Relaxed structures from a DFT study of these cases:
- bis(2,4-dimethylpentadienyl)ruthenium adsorbed on amorphous TiO2 with 4.1 OH per nm²
- the reaction O-H* + Ru(dmpd)2 → O-Ru(dmpd)* + Hdmpd (Ru(dmpd)2 = bis(2,4-dimethylpentadienyl)ruthenium) on amorphous TiO2 with 4.1 OH per nm²

They can include metastable forms and reference structures, such as a clean host or a free molecule. Learned potentials proposed many of the starting structures, and made any amorphous part.

A slab (C7H16O75RuTi36), relaxed in r2SCAN+rVV10 with the first 47 atoms held:
135
Lattice="13 0 0 -6.5 11.2583 0 0 0 35" pbc="T T F"
O 7.145 3.862 6
O -3.152 5.491 6.403
O 4.19 3.112 6.476
O 3.922 0.177 6.751
Ti 8.773 4.061 6.781
O -2.293 8.465 6.923
O 9.6 2.466 7.042
Ti 5.65 3.967 7.07
Ti -2.344 6.75 7.476
Ti 3.905 1.723 7.724
O 5.365 5.664 7.66
Ti -2.189 10.043 7.885
O -0.652 6.258 7.987
Ti 9.406 1.253 8.396
O 8.118 4.448 8.43
O 4.618 8.38 8.356
O 4.009 11.092 8.418
O 5.609 2.754 8.466
O 7.615 0.843 8.588
O 2.293 1.978 8.579
O -0.467 9.516 8.633
O -3.709 9.711 8.83
Ti 5.281 6.845 9.042
O 4.681 0.531 9.054
O -3.212 6.684 9.059
O 7.301 7.459 9.077
O 1.489 4.777 9.332
O 6.505 10.214 9.358
Ti 4.756 9.804 9.48
Ti 6.247 1.338 9.596
Ti 8.244 5.801 9.605
Ti 0.102 5.889 9.558
Ti -5.104 9.102 9.731
O 9.808 2.031 9.946
O 3.756 6.204 9.909
Ti 1.299 1.832 10.098
Ti 0.307 9.35 10.187
O 2.165 9.78 10.227
O -0.526 1.768 10.281
O 6.402 5.481 10.282
O 0.693 7.411 10.531
Ti 2.87 4.807 10.566
O -1.097 5.112 10.661
O 4.293 3.589 10.766
O 5.373 8.192 10.752
O -0.17 11.157 10.923
O 1.778 0.325 10.963
O 6.785 2.581 11.062
Ti 10.988 1.422 11.195
O 8.91 5.046 11.157
O 1.806 3.079 11.347
O -1.372 8.965 11.318
O 4.391 10.727 11.266
Ti 5.808 4.259 11.443
O -4.434 8.709 11.429
Ti -2.446 4.947 11.841
Ti 2.665 10.127 11.955
O 1.96 5.518 12.104
O 8.776 0.713 12.157
O 10.701 3.052 12.158
Ti 1.504 7.303 12.31
Ti -2.875 8.562 12.296
O 4.682 5.59 12.365
Ti 5.066 7.505 12.358
O 3.131 8.126 12.361
O 0.941 9.339 12.415
O -2.429 6.762 12.533
Ti 2.165 0.102 12.733
Ti 7.451 1.837 12.662
Ti -0.747 10.386 12.666
O -2.718 10.55 12.73
O 6.796 6.97 12.995
O 11.946 1.188 13.08
Ti 1.893 3.406 13.218
O 6.343 3.904 13.315
O 5.488 8.996 13.432
O 6.245 0.769 13.453
O 2.221 1.66 13.593
O -5.557 10.352 13.625
O -2.174 4.756 13.798
Ti -1.442 2.995 13.883
H 0.183 5.97 13.942
O 0.466 6.895 13.856
Ti 5.439 10.815 13.917
O 0.284 3.65 13.965
O -3.755 8.192 14.045
Ti 7.331 8.359 13.978
O 3.524 10.511 14.008
O 8.377 2.591 14.119
O -1.04 9.33 14.133
O 3.266 4.048 14.241
Ti 4.796 4.967 14.191
Ti -2.901 6.442 14.432
O 4.402 6.707 14.666
H 7.113 0.321 14.935
Ti 7.509 4.153 15.043
O 8.554 5.604 15.014
O 1.539 8.8 15.228
H 4.566 0.32 15.253
O 10.776 2.396 15.367
Ti -0.29 8.261 15.404
H -3.465 10.653 15.52
O 7.853 0.293 15.572
O -1.637 6.895 15.557
Ti 2.735 10.017 15.609
O 5.897 4.666 15.682
O 6.76 8.139 15.674
O 5.811 11.133 15.664
Ti 9.052 1.842 15.781
C -2.619 11.151 15.982
Ti 5.053 7.572 16.146
H 6.296 10.44 16.137
O 8.161 3.174 16.527
O 4.032 9.002 16.454
H -4.106 9.197 16.468
O 9.812 0.349 16.83
H 5.342 2.018 16.778
H 10.782 0.346 16.878
H 3.749 2.747 16.852
O -0.297 8.872 17.093
C 3.752 0.642 17.198
C 4.393 1.994 17.318
C -3.558 9.012 17.382
H 5.433 5.654 17.476
Ru -1.757 10.007 17.473
O 5.067 6.539 17.624
H -3.513 7.955 17.638
C 3.182 0.039 18.347
H 4.575 2.282 18.353
C -3.609 9.911 18.502
H 3.27 0.606 19.269
C -3.767 9.373 19.896
H -3.316 8.384 19.979
H -4.831 9.259 20.127
H -3.323 10.028 20.646

A slab (C7H16O75RuTi36), relaxed in r2SCAN+rVV10 with the first 47 atoms held:
135
Lattice="13 0 0 -6.5 11.2583 0 0 0 35" pbc="T T F"
O 7.145 3.862 6
O -3.152 5.491 6.403
O 4.19 3.112 6.476
O 3.922 0.177 6.751
Ti 8.773 4.061 6.781
O -2.293 8.465 6.923
O 9.6 2.466 7.042
Ti 5.65 3.967 7.07
Ti -2.344 6.75 7.476
Ti 3.905 1.723 7.724
O 5.365 5.664 7.66
Ti -2.189 10.043 7.885
O -0.652 6.258 7.987
Ti 9.406 1.253 8.396
O 8.118 4.448 8.43
O 4.618 8.38 8.356
O 4.009 11.092 8.418
O 5.609 2.754 8.466
O 7.615 0.843 8.588
O 2.293 1.978 8.579
O -0.467 9.516 8.633
O -3.709 9.711 8.83
Ti 5.281 6.845 9.042
O 4.681 0.531 9.054
O -3.212 6.684 9.059
O 7.301 7.459 9.077
O 1.489 4.777 9.332
O 6.505 10.214 9.358
Ti 4.756 9.804 9.48
Ti 6.247 1.338 9.596
Ti 8.244 5.801 9.605
Ti 0.102 5.889 9.558
Ti -5.104 9.102 9.731
O 9.808 2.031 9.946
O 3.756 6.204 9.909
Ti 1.299 1.832 10.098
Ti 0.307 9.35 10.187
O 2.165 9.78 10.227
O -0.526 1.768 10.281
O 6.402 5.481 10.282
O 0.693 7.411 10.531
Ti 2.87 4.807 10.566
O -1.097 5.112 10.661
O 4.293 3.589 10.766
O 5.373 8.192 10.752
O -0.17 11.157 10.923
O 1.778 0.325 10.963
O 6.778 2.566 11.081
Ti 10.988 1.424 11.199
O 8.905 5.037 11.153
O -1.403 8.988 11.228
O 1.809 3.077 11.343
O 4.389 10.724 11.277
Ti 5.807 4.259 11.446
O -4.387 8.773 11.436
Ti -2.451 4.955 11.841
Ti 2.665 10.109 11.958
O 1.964 5.509 12.102
O 8.774 0.716 12.159
O 10.703 3.058 12.153
Ti 1.496 7.289 12.305
Ti -2.807 8.579 12.325
O 4.683 5.581 12.372
Ti 5.062 7.5 12.357
O 3.121 8.131 12.366
O 0.93 9.358 12.423
O -2.451 6.761 12.531
Ti -0.757 10.428 12.615
Ti 2.14 0.082 12.722
Ti 7.463 1.827 12.678
O -2.7 10.643 12.71
O 6.79 6.984 12.986
O 11.899 1.181 13.093
Ti 1.873 3.398 13.212
O 6.34 3.9 13.325
O 6.269 0.726 13.482
O 5.438 8.978 13.458
O 2.154 1.645 13.589
O -5.608 10.342 13.606
O -2.212 4.753 13.803
O 0.488 6.908 13.839
O -1.223 9.083 13.837
Ti -1.457 3.004 13.885
Ti 5.391 10.796 13.916
O 0.262 3.668 13.952
H 0.262 5.976 13.989
Ti 7.321 8.367 13.986
O 3.46 10.482 14.037
O 8.379 2.587 14.133
O -3.793 8.173 14.064
O 3.26 4.019 14.225
Ti 4.786 4.947 14.199
Ti -2.925 6.445 14.444
O 4.391 6.683 14.679
H 7.075 0.348 15.028
O 8.529 5.605 15.02
Ti 7.497 4.149 15.051
Ti -0.479 8.374 15.341
O 10.784 2.406 15.385
O 1.35 8.87 15.44
H 3.81 1.498 15.487
H 2.441 0.213 15.628
O 7.84 0.335 15.631
O -1.661 6.892 15.587
O 5.882 4.636 15.696
O 6.737 8.157 15.688
Ti 2.671 10.026 15.653
O 5.784 11.114 15.663
Ti 9.064 1.856 15.801
H 5.525 1.73 16.019
Ti 5.03 7.586 16.14
H 6.362 10.469 16.098
C 4.52 1.42 16.304
H -4.256 9.772 16.259
O 8.168 3.185 16.544
O 3.954 8.979 16.463
C -3.926 10.79 16.462
O -1.075 9.485 16.559
O 9.827 0.338 16.83
H 10.799 0.309 16.838
H 5.472 5.666 17.413
Ru -2.084 10.907 17.355
O 5.078 6.532 17.603
C 4.175 1.757 17.661
C -4.113 11.233 17.819
H 6.086 2.641 18.088
C 3.091 1.112 18.309
H 4.703 3.671 18.429
C 5.069 2.641 18.482
H -4.902 9.358 18.504
C -4.918 10.413 18.785
H -5.965 10.736 18.763
H 3.002 1.297 19.376
H 5.087 2.347 19.533
H -4.563 10.512 19.812

A slab (C7H16O75RuTi36), relaxed in r2SCAN+rVV10 with the first 47 atoms held:
135
Lattice="13 0 0 -6.5 11.2583 0 0 0 35" pbc="T T F"
O 7.145 3.862 6
O -3.152 5.491 6.403
O 4.19 3.112 6.476
O 3.922 0.177 6.751
Ti 8.773 4.061 6.781
O -2.293 8.465 6.923
O 9.6 2.466 7.042
Ti 5.65 3.967 7.07
Ti -2.344 6.75 7.476
Ti 3.905 1.723 7.724
O 5.365 5.664 7.66
Ti -2.189 10.043 7.885
O -0.652 6.258 7.987
Ti 9.406 1.253 8.396
O 8.118 4.448 8.43
O 4.618 8.38 8.356
O 4.009 11.092 8.418
O 5.609 2.754 8.466
O 7.615 0.843 8.588
O 2.293 1.978 8.579
O -0.467 9.516 8.633
O -3.709 9.711 8.83
Ti 5.281 6.845 9.042
O 4.681 0.531 9.054
O -3.212 6.684 9.059
O 7.301 7.459 9.077
O 1.489 4.777 9.332
O 6.505 10.214 9.358
Ti 4.756 9.804 9.48
Ti 6.247 1.338 9.596
Ti 8.244 5.801 9.605
Ti 0.102 5.889 9.558
Ti -5.104 9.102 9.731
O 9.808 2.031 9.946
O 3.756 6.204 9.909
Ti 1.299 1.832 10.098
Ti 0.307 9.35 10.187
O 2.165 9.78 10.227
O -0.526 1.768 10.281
O 6.402 5.481 10.282
O 0.693 7.411 10.531
Ti 2.87 4.807 10.566
O -1.097 5.112 10.661
O 4.293 3.589 10.766
O 5.373 8.192 10.752
O -0.17 11.157 10.923
O 1.778 0.325 10.963
O 6.779 2.568 11.078
Ti 10.988 1.425 11.198
O 8.905 5.037 11.154
O -1.402 8.989 11.235
O 1.806 3.082 11.34
O 4.386 10.727 11.274
Ti 5.807 4.258 11.445
O -4.389 8.779 11.44
Ti -2.451 4.954 11.841
Ti 2.663 10.119 11.961
O 1.962 5.51 12.105
O 8.767 0.718 12.161
O 10.708 3.057 12.152
Ti 1.501 7.292 12.305
Ti -2.812 8.578 12.33
O 4.685 5.584 12.37
Ti 5.069 7.503 12.36
O 3.123 8.13 12.365
O 0.929 9.359 12.425
O -2.45 6.763 12.531
Ti -0.756 10.432 12.609
Ti 2.14 0.077 12.724
Ti 7.457 1.836 12.682
O -2.698 10.639 12.721
O 6.79 6.988 13.003
O 11.907 1.179 13.096
Ti 1.877 3.398 13.21
O 6.336 3.894 13.323
O 5.454 8.992 13.443
O 6.253 0.738 13.473
O 2.172 1.646 13.573
O -5.588 10.351 13.649
O -2.206 4.751 13.8
O -1.218 9.091 13.849
Ti -1.456 3.003 13.887
O 0.497 6.916 13.85
Ti 5.386 10.798 13.922
O 0.269 3.654 13.965
H 0.26 5.985 13.993
Ti 7.322 8.372 14.01
O 3.461 10.475 14.024
O 8.386 2.6 14.126
O -3.79 8.176 14.07
O 3.256 4.021 14.233
Ti 4.781 4.952 14.197
Ti -2.925 6.442 14.444
O 4.381 6.69 14.67
H 7.054 0.358 15.037
O 8.528 5.603 15.023
Ti 7.493 4.153 15.051
H 4.133 1.111 15.284
Ti -0.474 8.363 15.331
O 10.787 2.4 15.387
O 1.36 8.867 15.443
O 7.851 0.339 15.597
O -1.66 6.875 15.581
Ti 2.67 10.026 15.648
O 5.878 4.653 15.689
O 6.715 8.163 15.702
O 5.753 11.087 15.679
Ti 9.06 1.858 15.795
H 1.845 0.758 15.993
H 6.206 10.351 16.119
Ti 5.012 7.567 16.15
C 4.482 1.302 16.299
H 5.343 1.963 16.332
O 8.158 3.182 16.539
O 3.957 8.978 16.459
H 1.689 2.393 16.587
O -1.037 9.443 16.591
O 9.807 0.341 16.839
H 10.779 0.313 16.856
C 1.996 1.382 16.874
C 3.439 1.386 17.288
H 5.384 5.643 17.488
Ru -1.846 10.907 17.515
O 5.017 6.53 17.623
H 1.337 1.038 17.672
H 6.492 1.594 17.778
C 6.153 0.76 18.383
C 3.741 1.273 18.671
H 6.973 0.175 18.797
C 4.987 0.858 19.219
H 2.884 1.189 19.333
C 5.011 0.349 20.631
H -0.804 10.764 20.724
H 4.024 0.04 20.976
H 5.376 1.134 21.3

A slab (C7H16O75RuTi36), relaxed in r2SCAN+rVV10 with the first 47 atoms held:
135
Lattice="13 0 0 -6.5 11.2583 0 0 0 35" pbc="T T F"
O 7.145 3.862 6
O -3.152 5.491 6.403
O 4.19 3.112 6.476
O 3.922 0.177 6.751
Ti 8.773 4.061 6.781
O -2.293 8.465 6.923
O 9.6 2.466 7.042
Ti 5.65 3.967 7.07
Ti -2.344 6.75 7.476
Ti 3.905 1.723 7.724
O 5.365 5.664 7.66
Ti -2.189 10.043 7.885
O -0.652 6.258 7.987
Ti 9.406 1.253 8.396
O 8.118 4.448 8.43
O 4.618 8.38 8.356
O 4.009 11.092 8.418
O 5.609 2.754 8.466
O 7.615 0.843 8.588
O 2.293 1.978 8.579
O -0.467 9.516 8.633
O -3.709 9.711 8.83
Ti 5.281 6.845 9.042
O 4.681 0.531 9.054
O -3.212 6.684 9.059
O 7.301 7.459 9.077
O 1.489 4.777 9.332
O 6.505 10.214 9.358
Ti 4.756 9.804 9.48
Ti 6.247 1.338 9.596
Ti 8.244 5.801 9.605
Ti 0.102 5.889 9.558
Ti -5.104 9.102 9.731
O 9.808 2.031 9.946
O 3.756 6.204 9.909
Ti 1.299 1.832 10.098
Ti 0.307 9.35 10.187
O 2.165 9.78 10.227
O -0.526 1.768 10.281
O 6.402 5.481 10.282
O 0.693 7.411 10.531
Ti 2.87 4.807 10.566
O -1.097 5.112 10.661
O 4.293 3.589 10.766
O 5.373 8.192 10.752
O -0.17 11.157 10.923
O 1.778 0.325 10.963
O 6.778 2.567 11.081
Ti 10.988 1.424 11.199
O 8.905 5.037 11.153
O -1.401 8.987 11.23
O 1.809 3.078 11.342
O 4.389 10.724 11.277
Ti 5.807 4.259 11.446
O -4.387 8.771 11.436
Ti -2.451 4.955 11.841
Ti 2.665 10.109 11.958
O 1.963 5.509 12.102
O 8.775 0.715 12.159
O 10.703 3.058 12.153
Ti 1.496 7.289 12.305
Ti -2.808 8.579 12.326
O 4.683 5.582 12.372
Ti 5.062 7.5 12.357
O 3.121 8.13 12.366
O 0.93 9.357 12.423
O -2.449 6.762 12.532
Ti -0.757 10.428 12.615
Ti 2.14 0.083 12.723
Ti 7.463 1.827 12.677
O -2.7 10.642 12.71
O 6.79 6.984 12.986
O 11.899 1.181 13.093
Ti 1.873 3.4 13.211
O 6.34 3.901 13.326
O 6.269 0.726 13.482
O 5.438 8.978 13.458
O 2.155 1.646 13.588
O -5.608 10.341 13.604
O -2.211 4.753 13.803
O 0.488 6.908 13.839
O -1.221 9.086 13.841
Ti -1.456 3.004 13.885
Ti 5.392 10.796 13.915
O 0.263 3.669 13.952
H 0.261 5.976 13.989
Ti 7.321 8.367 13.986
O 3.461 10.482 14.036
O 8.38 2.587 14.133
O -3.792 8.173 14.064
O 3.26 4.02 14.226
Ti 4.786 4.947 14.2
Ti -2.924 6.445 14.444
O 4.392 6.683 14.679
H 7.075 0.347 15.028
O 8.53 5.605 15.02
Ti 7.498 4.149 15.052
Ti -0.477 8.374 15.344
O 10.784 2.406 15.385
O 1.352 8.868 15.439
H 3.832 1.498 15.479
H 2.461 0.213 15.61
O 7.842 0.334 15.63
O -1.66 6.892 15.587
O 5.883 4.637 15.697
O 6.738 8.158 15.688
Ti 2.673 10.026 15.652
O 5.785 11.113 15.662
Ti 9.064 1.856 15.801
H 5.541 1.73 16.029
Ti 5.031 7.585 16.141
H 6.357 10.462 16.096
H -4.242 9.772 16.238
C 4.534 1.42 16.304
C -3.914 10.79 16.445
O 8.168 3.185 16.544
O 3.956 8.979 16.463
O -1.068 9.481 16.567
O 9.827 0.338 16.83
H 10.8 0.31 16.838
H 5.472 5.666 17.415
Ru -2.081 10.907 17.354
O 5.078 6.533 17.605
C 4.176 1.757 17.657
C -4.113 11.233 17.8
H 6.081 2.647 18.098
C 3.087 1.112 18.296
H 4.691 3.672 18.433
C 5.061 2.643 18.486
H -4.904 9.357 18.479
H -5.974 10.733 18.724
C -4.926 10.412 18.759
H 2.987 1.299 19.362
H 5.074 2.347 19.536
H -4.583 10.514 19.789
